Relaxed structures: amorphous Si88Y12 oxynitride with 79% N

A learned potential made each cell by melting and quenching, and DFT then relaxed it at 0 K.

A cell of the glass, with its volume free (N45O12Si36Y5), relaxed in r2SCAN+rVV10:
98
Lattice="10.4624 0 0 0 10.4624 0 0 0 10.4624" pbc="T T T"
N 3.923 1.489 0.007
N 6.559 0.425 0.317
N 3.91 9.543 0.27
O 8.902 9.768 0.362
Si 0.58 4.536 0.472
N 2.217 5.044 0.473
Si 2.739 0.367 0.562
N 10.18 3.091 0.622
Si 7.244 9.41 0.885
Si 4.307 2.807 0.981
Si 7.13 1.841 1.116
N 2.185 7.813 1.187
O 8.199 6.488 1.348
O 6.344 4.985 1.517
Y 10.269 0.702 1.77
Si 1.989 6.165 1.764
N 5.751 2.512 1.867
Y 8.598 4.209 1.948
N 0.457 5.378 2.136
N 8.335 1.704 2.231
N 2.505 0.167 2.293
N 3.209 2.85 2.354
N 6.897 8.875 2.401
Si 2.005 8.929 2.579
Y 6.256 6.799 2.705
N 3.235 5.911 3.004
N 0.414 9.045 2.995
Si 3.171 1.337 3.372
Si 3.34 4.222 3.435
Si 5.714 2.549 3.574
N 9.69 3.407 3.727
Si 0.283 4.686 3.776
O 2.922 8.352 3.83
N 4.774 1.15 4.044
N 9.386 0.372 4.132
Si 8.774 2.01 4.063
O 7.167 2.521 4.301
N 4.86 3.924 4.271
N 1.843 4.134 4.258
Y 7.607 9.394 4.385
Si 3.266 6.902 4.482
Si 10.446 9.558 4.52
O 10.063 5.92 4.667
O 4.889 7.002 4.784
N 2.196 1.459 4.866
N 7.366 6.934 4.86
Si 1.958 3.01 5.519
Si 8.948 6.757 5.531
N 9.481 8.429 5.632
Si 5.136 0.833 5.711
N 1.17 9.568 5.818
O 6.55 0.015 5.877
O 9.076 2.059 5.944
N 2.608 6.409 6.002
Si 6.034 6.74 5.964
Si 5.008 3.755 6.06
Si 2.292 0.298 6.161
N 3.894 10.177 6.265
N 3.322 3.627 6.434
N 5.572 2.245 6.579
N 0.824 3.749 6.65
N 6.023 5.11 6.658
Si 2.274 4.823 6.908
Si 0.172 8.748 6.921
Si 9.793 2.988 7.085
N 8.696 6.134 7.141
N 5.74 7.967 7.223
Y 7.431 1.369 7.49
Si 4.376 9.132 7.523
O 1.859 1.027 7.569
Si 2.34 7.071 7.61
N 0.65 7.228 7.614
Si 7.451 5.057 7.709
N 8.345 3.608 7.884
O 7.946 9.588 8.28
N 10.437 9.731 8.319
N 2.708 5.556 8.362
Si 9.899 6.332 8.429
N 3.102 8.354 8.426
N 9.966 1.999 8.545
N 5.391 10.093 8.536
Si 6.529 8.785 8.55
Si 0.726 0.774 8.755
N 7.05 5.569 9.349
Si 9.22 9.136 9.317
N 10.144 4.944 9.45
N 9.203 7.466 9.484
Si 9.247 3.307 9.561
Si 3.493 5.25 9.846
Si 5.013 0.214 10.097
N 4.66 4.057 10.24
N 6.753 8.201 10.16
N 1.24 0.524 10.339
O 4.173 6.703 10.26
Si 7.82 6.833 10.286
Si 3.29 8.081 10.275
N 7.546 3.11 10.392
Si 6.348 4.428 10.441

A cell of the glass, with its volume free (N45O12Si36Y5), relaxed in r2SCAN+rVV10:
98
Lattice="10.4306 0 0 0 10.4306 0 0 0 10.4306" pbc="T T T"
O 9.93 0.332 0.053
O 9.693 5.753 0.446
N 7.347 9.517 0.389
Y 7.721 7.316 0.521
Si 0.214 9.409 0.531
O 5.271 3.426 0.616
N 2.551 4.071 0.608
Si 6.62 4.341 0.636
O 1.614 1.353 1.098
Si 8.965 2.565 1.164
N 3.072 7.217 1.2
N 4.303 0.927 1.319
O 6.252 5.771 1.391
N 10.026 8.3 1.506
Si 1.62 2.93 1.58
Si 2.75 5.549 1.588
N 10.401 3.432 1.691
N 7.754 3.722 1.743
Si 10.282 5.164 1.902
Si 7.561 10.004 1.999
Si 2.852 0.855 2.109
N 8.47 1.172 2.295
N 1.33 5.589 2.594
N 4.011 5.099 2.652
Si 3.363 8.105 2.686
N 2.489 9.69 2.739
N 7.78 8.322 2.799
Y 5.553 1.847 2.889
Si 5.456 5.972 2.869
N 9.148 5.967 2.911
Si 9.377 7.765 2.932
N 2.646 2.514 2.961
N 5.016 7.65 3.031
N 6.28 10.198 3.108
Si 8.01 4.71 3.3
Si 6.281 8.615 3.636
Si 3.49 3.852 3.73
N 6.614 5.391 3.946
Si 8.459 1.724 3.996
N 2.382 7.629 4.085
Si 1.513 9.149 4.099
N 10.245 8.576 4.208
N 8.688 3.456 4.285
Si 1.612 6.097 4.321
O 4.835 3.307 4.403
O 4.26 0.69 4.461
O 6.969 1.701 4.682
N 2.534 4.736 4.816
N 1.635 0.012 5.303
N 9.502 1.271 5.33
O 6.253 8.469 5.314
Si 3.113 0.876 5.569
N 0.352 6.358 5.632
Si 9.975 7.864 5.754
Si 9.342 2.978 5.872
Y 6.387 4.044 5.856
Y 5.993 0.302 6.059
N 0.38 3.675 6.147
Si 2.074 3.818 6.167
Si 0.186 0.371 6.299
N 2.912 2.416 6.357
N 8.458 7.847 6.623
Si 6.743 7.673 6.743
Si 0.327 5.174 6.946
N 0.134 9.072 6.9
N 3.935 0.296 6.997
O 5.534 2.403 7.077
N 8.237 3.329 7.088
N 6.143 6.112 7.074
N 2.004 5.005 7.395
Si 4.07 1.939 7.57
N 0.444 1.057 7.85
Si 9.175 8.792 7.892
N 6.228 8.992 7.9
Y 2.226 9.833 8.108
N 9.742 5.193 8.32
N 8.477 10.303 8.366
Si 2.858 5.877 8.516
N 3.391 7.545 8.496
Si 8.505 3.897 8.65
Si 5.857 5.742 8.731
Si 4.925 8.309 8.937
Si 9.643 1.071 9.015
N 4.256 4.926 9.009
O 9.455 7.739 9.191
Si 7.014 10.034 9.241
N 3.732 2.054 9.251
O 6.067 0.914 9.443
N 7.133 4.696 9.46
Si 10.341 6.279 9.477
N 1.569 6.398 9.611
N 5.894 7.138 9.664
N 4.104 9.554 9.7
N 8.959 2.539 9.773
Si 4.545 0.688 10.124
Si 3.91 3.583 10.056
Si 2.524 7.817 10.117
N 1.512 9.137 10.057

A cell of the glass, with its volume free (N45O12Si36Y5), relaxed in r2SCAN+rVV10:
98
Lattice="10.4325 0 0 0 10.4325 0 0 0 10.4325" pbc="T T T"
N 8.55 3.303 0.138
Si 9.825 6.426 0.331
O 6.528 7.887 0.276
Si 9.594 1.815 0.375
O 9.954 8.049 0.739
Y 2.383 0.393 0.781
N 3.686 2.366 1.111
N 2.08 6.215 1.148
O 4.186 7.722 1.188
Si 2.561 7.858 1.298
Si 5.351 4.576 1.435
N 5.512 0.28 1.532
N 10.218 5.123 1.452
Si 5.693 7.513 1.647
O 6.146 3.137 1.667
Si 9.049 3.828 1.704
N 7.971 9.837 1.728
Si 5.16 1.836 1.865
N 6.243 5.919 1.907
Si 9.067 8.63 2.034
N 9.756 2.243 2.094
Si 1.324 5.145 2.278
O 8.46 7.164 2.435
N 2.131 9.065 2.361
Si 3.305 3.14 2.644
N 4.023 4.695 2.55
N 1.662 3.409 2.664
Si 6.581 10.022 2.68
Si 7.528 5.967 3.038
N 6.006 8.455 3.034
N 8.203 4.377 3.095
O 10.029 9.208 3.177
N 4.407 2.069 3.421
Si 0.536 2.263 3.37
Si 1.126 9.374 3.673
N 1.87 5.872 3.776
N 1.385 0.796 3.896
Si 3.577 5.659 3.929
N 6.517 0.373 4.247
O 4.254 7.087 4.277
Si 9.101 4.286 4.581
N 9.627 5.991 4.638
N 7.002 6.52 4.602
Si 5.731 7.712 4.556
Si 5.06 1.243 4.743
N 10.426 3.188 4.772
Si 0.86 6.383 5.094
N 1.107 8.23 5.117
O 4.153 4.814 5.179
Si 2.322 1.049 5.444
Si 8.448 6.999 5.407
N 3.868 0.371 5.55
Si 7.261 9.991 5.62
O 8.032 3.731 5.722
N 8.548 8.818 5.712
N 2.588 2.777 5.88
N 5.942 8.689 5.997
N 5.479 2.473 6.052
Si 1.084 3.648 6.185
Si 4.109 3.596 6.196
N 1.033 5.316 6.442
Si 7.175 2.557 6.515
N 1.3 0.297 6.573
N 7.659 0.901 6.637
Si 1.211 9.058 6.618
N 8.71 6.653 7.038
Si 8.786 8.285 7.388
Si 5.905 8.176 7.648
Y 4.511 0.79 7.725
Y 9.816 0.892 7.688
N 0.46 2.95 7.697
O 4.352 4.274 7.663
N 2.172 8.191 7.679
O 7.609 3.207 8.028
N 10.256 8.944 7.968
Y 9.532 4.952 8.099
N 5.981 6.517 8.324
N 7.452 8.572 8.443
N 4.762 9.075 8.574
Si 4.737 5.43 8.771
Si 0.971 8.075 8.941
Si 3.38 8.143 8.854
N 3.106 1.866 9.007
Si 1.496 2.595 9.032
N 3.431 6.438 9.131
O 6.025 1.702 9.395
N 0.572 6.433 9.402
Si 7.222 7.061 9.419
Si 7.516 2.402 9.485
N 8.557 1.014 9.666
N 2.145 4.03 9.799
Si 2.087 5.709 9.925
N 8.434 6.075 9.897
Si 3.655 3.174 10.024
N 0.698 1.519 10.125
N 2.218 8.644 10.133
N 4.914 4.403 10.171
Y 6.838 10.094 10.181

A cell of the glass, with its volume free (N45O12Si36Y5), relaxed in r2SCAN+rVV10:
98
Lattice="10.4992 0 0 0 10.4992 0 0 0 10.4992" pbc="T T T"
O 1.683 2.736 0.069
N 3.865 7.099 0.291
Si 9.299 1.548 0.407
Si 0.313 6.87 0.433
Si 0.381 9.429 0.36
Si 8.73 4.51 0.639
Si 3.298 5.5 0.841
N 3.015 0.298 1.031
O 7.794 1.598 1.046
N 9.486 6.03 1.141
Si 5.377 6.66 1.054
N 9.987 0.158 1.154
Si 6.167 1.406 1.2
N 9.812 3.159 1.169
O 5.566 2.915 1.254
Si 1.069 3.54 1.267
N 1.155 8.199 1.277
N 1.621 5.234 1.446
N 6.589 7.717 1.442
N 7.561 4.645 1.882
N 4.674 5.368 1.925
Si 5.901 4.135 2.325
N 5.417 0.459 2.443
Si 3.637 0.227 2.547
Si 8.726 5.681 2.698
Si 9.447 0.017 2.777
N 1.204 2.776 2.751
Si 7.149 8.09 3.012
Si 1.476 8.453 2.983
Si 10.007 2.929 3.099
N 7.942 9.73 3.127
Si 1.179 5.496 3.272
N 3.082 9.133 3.286
N 9.982 4.69 3.533
O 0.239 9.608 3.484
N 8.198 6.935 3.604
Si 6.386 10.288 3.648
N 9.401 1.479 3.661
N 1.153 7.049 3.812
N 3.274 1.461 3.909
N 5.891 3.684 3.874
N 2.496 4.683 4.043
N 5.817 8.678 3.993
Si 2.265 2.925 4.065
Si 4.188 8.512 4.492
N 5.993 0.762 4.984
Si 4.286 0.954 5.202
Si 5.912 4.26 5.38
Si 3.076 5.579 5.392
N 3.953 7.108 5.437
N 1.346 2.919 5.549
O 3.932 9.821 5.606
Y 9.896 10.463 5.553
Y 8.763 6.349 5.669
N 6.672 5.72 6.003
O 8.533 8.672 5.97
N 4.359 4.706 6.11
Si 6.881 1.371 6.227
O 6.735 3.016 6.212
O 8.455 1.223 6.463
Si 5.139 6.238 6.523
N 3.794 1.752 6.623
N 1.739 5.676 6.624
Si 2.084 2.066 6.833
Si 0.902 4.142 6.756
N 1.091 0.706 7.131
N 9.782 4.491 7.108
Si 8.547 8.605 7.61
Y 2.839 9.83 7.558
N 6.149 0.994 7.758
O 9.811 9.659 7.786
N 8.909 6.981 7.93
Si 4.884 2.158 8.04
N 1.807 3.287 7.975
Y 8.018 3.033 8.106
Si 1.685 6.469 8.112
N 4.892 6.532 8.214
N 2.489 7.844 8.382
Si 0.047 0.449 8.496
N 5.678 3.572 8.528
Si 9.602 5.539 8.466
N 7.301 9.026 8.663
Si 6.13 10.171 8.913
N 3.624 1.663 9.149
Si 5.077 5.004 9.138
N 4.477 9.415 9.079
N 9.499 1.549 9.24
Si 3.991 7.711 9.177
N 0.601 6.005 9.326
Si 2.702 3.119 9.398
N 8.528 4.718 9.507
O 1.064 10.18 9.563
N 3.51 4.577 9.875
Y 7.786 7.257 10.058
O 9.87 8.224 10.249
Si 4.034 0.349 10.254
N 5.754 0.55 10.331
O 6.076 5.749 10.268

A cell of the glass, with its volume free (N45O12Si36Y5), relaxed in r2SCAN+rVV10:
98
Lattice="10.4321 0 0 0 10.4321 0 0 0 10.4321" pbc="T T T"
Si 1.133 3.841 0.059
O 1.914 0.373 0.159
N 1.58 5.458 0.339
Si 0.453 6.759 0.32
Si 2.299 9.189 0.257
Si 9.15 2.45 0.48
O 9.987 3.83 0.486
Y 9.414 9.65 0.492
N 4.979 1.91 0.79
N 6.24 8.086 0.842
N 1.043 8.283 0.912
N 4.239 4.457 1.018
Si 3.142 5.683 0.952
N 2.108 2.824 1.111
N 10.055 1.244 1.241
Si 6.554 1.309 1.162
N 7.625 2.733 1.177
N 9.399 6.747 1.247
Si 4.612 7.842 1.16
Si 1.28 1.367 1.337
N 3.639 9.206 1.255
Si 3.825 2.94 1.557
N 8.216 8.967 2.428
O 2.768 6.265 2.54
Si 6.563 7.889 2.517
O 5.053 7.025 2.554
O 1.84 0.728 2.762
Si 9.068 7.471 2.782
N 6.909 1.075 2.851
Si 7.509 2.711 3.117
Y 1.876 8.592 3.086
O 7.584 6.731 3.193
N 3.917 2.566 3.272
Si 7.366 10.025 3.52
N 6.439 3.908 3.615
Si 3.104 1.158 3.746
N 6.005 9.004 3.71
O 3.625 10.012 3.824
N 10.322 7.682 3.907
Si 3.196 5.93 4.132
N 8.786 2.627 4.34
Si 5.016 3.446 4.356
O 1.898 4.971 4.565
Si 4.635 9.047 4.734
N 3.292 7.636 4.787
O 0.232 0.647 4.942
N 4.442 5.081 5.03
N 8.17 10.232 4.991
N 9.077 5.557 5.135
Y 6.808 5.887 5.12
Si 9.131 1.183 5.254
N 2.779 1.354 5.393
Si 10.018 6.933 5.446
Si 9.008 3.939 5.556
N 5.284 2.471 5.785
Si 1.467 0.451 5.942
Si 1.306 4.785 6.137
N 6.545 8.015 6.179
Si 7.969 9.054 6.245
N 4.744 10.009 6.224
N 1.045 6.52 6.326
Si 2.36 7.627 6.313
Si 4.218 1.262 6.39
O 7.525 3.976 6.361
N 0.013 3.66 6.512
N 1.758 9.26 6.508
N 9.275 8.025 6.636
N 9.002 1.58 6.918
Si 4.037 5.158 6.893
N 2.632 4.147 7.043
Si 6.184 3.272 7.074
Si 5.863 9.159 7.228
N 3.545 6.86 7.39
N 1.187 1.136 7.514
N 7.339 10.028 7.596
N 5.37 4.631 7.72
Si 10.291 2.369 7.825
Si 2.373 2.64 7.905
N 3.745 1.684 7.984
Si 7.816 1.191 8.111
Si 1.353 9.806 8.129
N 6.545 2.252 8.365
Si 9.523 8.034 8.357
N 5.302 8.735 8.812
N 10.325 9.451 8.811
Si 3.842 7.711 8.853
N 1.105 3.063 8.977
N 2.666 9.035 9.011
O 9.081 1.943 9.235
N 10.053 6.622 9.231
N 8.103 8.093 9.436
Y 4.448 0.47 9.669
Si 6.706 8.931 9.902
Y 5.965 3.998 9.988
O 7.486 5.401 10.002
Si 8.532 6.551 10.166
N 6.976 0.145 10.377
N 3.868 6.881 10.361

A cell of the glass, with its volume free (N45O12Si36Y5), relaxed in r2SCAN+rVV10:
98
Lattice="10.5947 0 0 0 10.5947 0 0 0 10.5947" pbc="T T T"
N 3.911 6.721 0.103
N 10.511 2.78 0.514
Si 1.237 4.054 0.701
Y 6.018 4.75 0.714
Si 10.075 0.885 0.875
N 7.862 3.506 0.889
N 0.544 5.601 0.863
Si 3.451 7.802 1.346
O 1.827 7.942 1.263
O 4.094 1.865 1.442
N 7.217 7.734 1.376
N 8.579 0.853 1.688
Si 0.755 6.912 1.957
N 4.134 9.273 1.97
Y 6.438 9.966 2.031
N 0.744 0.857 2.14
Si 8.182 2.44 2.208
N 10.051 7.894 2.241
Si 0.392 2.514 2.339
N 1.672 3.638 2.374
O 4.964 4.414 2.436
Si 8.418 7.625 2.556
O 3.699 6.975 2.796
Y 3.17 0.837 3.02
N 9.574 2.992 3.145
O 8.365 6.086 3.267
O 1.327 6.22 3.317
O 7.068 2.56 3.402
Si 3.86 8.457 3.497
N 8.035 8.962 3.536
Y 10.406 9.678 3.488
Si 1.845 4.747 3.766
Si 4.828 4.486 4.016
N 5.544 0.499 4.126
N 2.549 9.308 4.196
N 5.287 8.372 4.428
N 6.011 5.542 4.637
Si 6.248 1.954 4.688
N 3.253 4.685 4.698
Si 7.712 5.682 4.682
Si 9.812 3.328 4.756
N 0.617 4.345 4.909
N 5.032 3.06 4.983
N 2.398 2.026 5.214
Si 8.144 8.652 5.178
Si 5.484 9.87 5.282
Si 5.81 7.057 5.369
N 9.75 8.911 5.486
O 10.223 2.007 5.589
N 8.805 4.599 5.552
Si 3.485 3.196 5.72
N 7.557 7.087 5.716
Si 10.362 5.429 5.805
Si 2.534 9.537 5.876
N 7.04 9.661 6.025
N 7.337 1.89 6.147
Si 1.134 1.598 6.22
N 1.159 10.501 6.202
N 4.181 9.903 6.421
O 4.991 7.191 6.737
Si 10.348 9.73 6.769
Si 7.613 0.349 6.907
N 10.508 6.496 6.955
N 2.471 8.174 7.033
N 9.243 0.276 7.425
Si 4.155 8.479 7.386
N 3.575 3.237 7.494
Si 7.482 2.815 7.593
N 6.53 4.134 7.813
Si 1.069 7.497 7.774
Y 8.112 5.952 7.902
N 0.95 2.062 7.958
O 6.511 0.506 8.108
N 0.071 8.841 8.163
Si 4.909 4.002 8.34
Si 10.007 1.331 8.568
Si 2.422 2.665 8.727
N 4.288 5.572 8.66
N 8.709 2.499 8.771
N 5.014 8.619 8.865
N 1.418 6.546 9.139
Si 6.18 9.983 9.289
N 9.463 4.939 9.417
Si 5.103 6.953 9.415
Si 9.504 9.189 9.375
N 7.715 9.17 9.514
O 3.162 1.461 9.558
Si 2.844 5.702 9.617
N 6.717 6.483 9.637
O 5.083 3.14 9.836
N 10.122 0.195 9.93
N 2.26 4.041 9.922
Si 10.492 6.161 9.964
N 9.438 7.53 10.025
Si 9.032 3.542 10.241
Si 7.726 7.658 10.396
N 5.632 0.323 10.547
Si 4.525 1.591 10.514
